Relaxed structures from a DFT study of the aqueous equilibrium [Ni(H2O)6]²⁺ ⇌ [Ni(OH)(H2O)5]⁺ + H⁺

They can include metastable forms and fragments. Learned potentials proposed many of the starting structures.

A dissolved species (12 H, 1 Ni and 6 O atoms, charge +2, triplet), relaxed in B3LYP-D4 in a continuum of water:
19
pbc="F F F"
Ni 0 0 0.001
O 0.146 -1.219 1.684
O 0.489 -1.646 -1.18
O 2.035 0.415 0.18
O -0.147 1.219 -1.683
O -0.488 1.648 1.181
O -2.035 -0.414 -0.18
H -0.62 -1.182 2.281
H 0.917 -1.023 2.241
H 0.33 -2.501 -0.746
H 0.014 -1.693 -2.026
H 2.261 1.359 0.164
H 2.578 0.006 -0.514
H -0.918 1.02 -2.24
H 0.619 1.184 -2.279
H -0.331 2.501 0.745
H -0.01 1.696 2.025
H -2.261 -1.359 -0.172
H -2.578 -0.012 0.518

A dissolved species (12 H, 1 Ni and 6 O atoms, charge +2, triplet), relaxed in B3LYP-D4 in a continuum of water:
19
pbc="F F F"
Ni 0 0 -0.002
O -1.945 0.737 0.122
O 0.247 0.165 2.061
O 1.944 -0.736 -0.125
O 0.759 1.917 -0.295
O -0.246 -0.164 -2.065
O -0.761 -1.916 0.292
H 0.24 1.075 2.399
H -0.245 -1.075 -2.402
H -2.119 1.291 0.901
H 0.217 2.629 0.083
H -0.215 -2.629 -0.079
H 2.221 -1.252 0.65
H -0.422 -0.311 2.581
H 1.651 2.05 0.069
H -1.65 -2.051 -0.075
H 0.428 0.306 -2.584
H -2.217 1.271 -0.642
H 2.113 -1.309 -0.892

A dissolved species (12 H, 1 Ni and 6 O atoms, charge +2, triplet), relaxed in B3LYP-D4 in a continuum of water:
19
pbc="F F F"
Ni 0.002 0 -0.003
O -1.978 0.553 0.35
O 0.619 1.808 0.833
O -0.193 0.78 -1.927
O -0.5 -1.878 -0.758
O 0.06 -0.852 1.9
O 2.005 -0.409 -0.411
H -2.59 0.346 -0.375
H -2.357 0.127 1.137
H 1.276 2.291 0.305
H -0.112 2.434 0.969
H 0.661 0.944 -2.361
H -0.668 1.627 -1.969
H -1.152 -2.365 -0.226
H -0.877 -1.839 -1.653
H 0.489 -1.723 1.939
H 0.53 -0.304 2.55
H 2.17 -1.345 -0.614
H 2.614 -0.192 0.314

A dissolved species (12 H, 1 Ni and 6 O atoms, charge +2, triplet), relaxed in B3LYP-D4 in a continuum of water:
19
pbc="F F F"
Ni -0.026 0.017 0.07
O -0.901 0.731 1.826
O 0.84 1.877 -0.307
O 1.658 -0.475 1.193
O -0.981 -1.806 0.404
O 0.89 -0.841 -1.597
O -1.697 0.627 -1.017
H -0.419 1.477 2.219
H -1.805 1.059 1.687
H 1.809 1.874 -0.246
H 0.638 2.249 -1.181
H 2.168 -1.214 0.823
H 1.463 -0.731 2.109
H -0.455 -2.584 0.154
H -1.227 -1.952 1.333
H 0.265 -1.115 -2.289
H 1.512 -0.24 -2.04
H -2.237 -0.114 -1.339
H -1.496 1.159 -1.804

A dissolved species with 12 outer waters (36 H, 1 Ni and 18 O atoms, charge +2, triplet), relaxed in B3LYP-D4 in a continuum of water:
55
pbc="F F F"
Ni 0.05 -0.016 0.071
O -0.85 0.425 1.93
O 1.14 1.779 0.084
O 1.573 -0.977 1.158
O -1.084 -1.798 0.063
O 0.948 -0.565 -1.761
O -1.474 1.001 -0.962
H -0.397 1.2 2.344
H -1.789 0.711 1.769
H 2.126 1.681 0.04
H 0.87 2.36 -0.667
H 2.326 -1.197 0.552
H 1.243 -1.832 1.524
H -1.03 -2.227 -0.824
H -0.71 -2.438 0.717
H 0.388 -1.239 -2.214
H 1.091 0.15 -2.426
H -2.005 0.45 -1.589
H -1.103 1.753 -1.479
O 3.818 1.389 0.318
H 3.703 1.242 1.291
H 4.458 2.11 0.222
O 3.498 -1.169 -0.748
H 2.721 -1.024 -1.328
H 3.783 -0.262 -0.499
O -0.946 -2.339 -2.596
H -1.78 -1.835 -2.753
H -0.99 -3.143 -3.134
O 0.033 2.973 -2.086
H 0.538 2.55 -2.82
H -0.119 3.896 -2.336
O 1.448 1.328 -3.716
H 1.116 1.073 -4.592
H 2.396 1.498 -3.843
O 2.979 0.746 2.853
H 2.455 0.056 2.388
H 2.322 1.453 3.011
O -3.809 -1.397 0.14
H -2.862 -1.653 0.245
H -4.331 -2.158 0.434
O 0.746 2.501 2.689
H 0.457 3.389 2.949
H 0.908 2.531 1.718
O -3.339 1.167 1.137
H -3.701 0.278 0.926
H -2.85 1.39 0.318
O -3.086 -0.673 -2.412
H -3.752 -0.341 -3.032
H -3.574 -0.974 -1.609
O 0.159 -3.116 2.072
H -0.271 -2.705 2.867
H 0.359 -4.038 2.289
O -0.953 -1.511 3.917
H -1.883 -1.66 4.147
H -0.966 -0.789 3.244

A dissolved species with 12 outer waters (36 H, 1 Ni and 18 O atoms, charge +2, triplet), relaxed in B3LYP-D4 in a continuum of water:
55
pbc="F F F"
Ni -0.774 0.524 -0.214
O -1.266 1.275 1.683
O 0.293 2.288 -0.724
O 0.942 -0.359 0.612
O -1.917 -1.206 0.127
O -0.283 -0.209 -2.14
O -2.429 1.571 -0.976
H -1.158 2.26 1.686
H -2.211 1.079 1.928
H 1.272 2.126 -0.706
H 0.055 2.511 -1.649
H 1.218 -1.213 0.186
H 0.831 -0.533 1.573
H -1.574 -1.957 -0.418
H -1.95 -1.519 1.068
H -0.565 -1.145 -2.229
H 0.696 -0.23 -2.303
H -3.262 1.047 -0.963
H -2.261 1.858 -1.895
O 3.721 -4.211 0.103
H 4.502 -3.749 0.446
H 3.412 -4.75 0.85
O 0.154 -0.429 3.243
H -0.323 0.366 2.903
H 0.628 -0.151 4.04
O 1.773 -2.498 -0.817
H 2.178 -1.916 -1.498
H 2.485 -3.097 -0.488
O -0.761 -2.888 -1.628
H 0.189 -2.966 -1.358
H -1.022 -3.733 -2.022
O -4.4 -0.182 -0.308
H -3.623 -0.786 -0.247
H -5.095 -0.666 -0.777
O -2.126 -1.848 2.753
H -1.281 -1.503 3.125
H -2.217 -2.759 3.069
O 4.989 2.59 0.686
H 5.704 1.972 0.907
H 4.806 3.057 1.518
O -0.619 3.888 1.329
H -1.342 4.471 1.053
H -0.248 3.523 0.493
O 2.409 -0.366 -2.471
H 2.741 0.33 -1.852
H 2.834 -0.208 -3.327
O -3.738 0.44 2.387
H -4.172 0.269 1.525
H -3.362 -0.429 2.641
O -0.956 2.251 -3.236
H -0.932 2.572 -4.15
H -0.724 1.3 -3.266
O 2.8 1.388 -0.45
H 3.577 1.795 0.003
H 2.381 0.758 0.175

A dissolved species with 12 outer waters (36 H, 1 Ni and 18 O atoms, charge +2, triplet), relaxed in B3LYP-D4 in a continuum of water:
55
pbc="F F F"
Ni 0.224 0.089 0.287
O -0.557 0.714 2.143
O 0.902 2.035 0.011
O 2.017 -0.537 1.231
O -0.533 -1.887 0.603
O 1.046 -0.65 -1.491
O -1.572 0.659 -0.659
H 0.113 1.191 2.696
H -1.306 1.344 1.993
H 1.775 2.173 0.444
H 0.999 2.349 -0.921
H 2.281 -1.386 0.821
H 1.905 -0.745 2.202
H 0.199 -2.51 0.406
H -0.751 -2.015 1.559
H 0.397 -0.809 -2.219
H 1.784 -0.104 -1.875
H -2.089 -0.154 -0.886
H -1.432 1.108 -1.529
O -0.884 -1.138 -3.365
H -0.763 -1.788 -4.073
H -1.561 -1.51 -2.745
O -2.688 2.186 1.335
H -2.518 3.131 1.202
H -2.443 1.756 0.482
O -2.512 -1.794 -1.308
H -3.391 -2.229 -1.198
H -1.928 -2.106 -0.583
O 1.718 -0.981 3.868
H 0.806 -1.34 3.884
H 1.612 -0.025 4.055
O -4.991 -2.963 -1.128
H -5.576 -2.536 -0.483
H -4.971 -3.895 -0.857
O -0.957 -1.701 3.288
H -1.756 -1.913 3.793
H -1.023 -0.748 3.039
O 1.911 -2.93 -0.242
H 1.748 -2.304 -0.982
H 2.356 -3.703 -0.619
O 1.43 1.803 3.648
H 2.148 2.018 3.009
H 1.323 2.58 4.216
O 1.11 2.82 -2.595
H 0.266 2.447 -2.955
H 1.13 3.756 -2.841
O 3.182 1.912 1.522
H 3.099 0.945 1.367
H 4.111 2.144 1.375
O -1.186 1.55 -3.229
H -1.109 0.604 -3.504
H -1.928 1.923 -3.729
O 3.025 0.889 -2.473
H 3.356 0.607 -3.339
H 2.454 1.673 -2.654
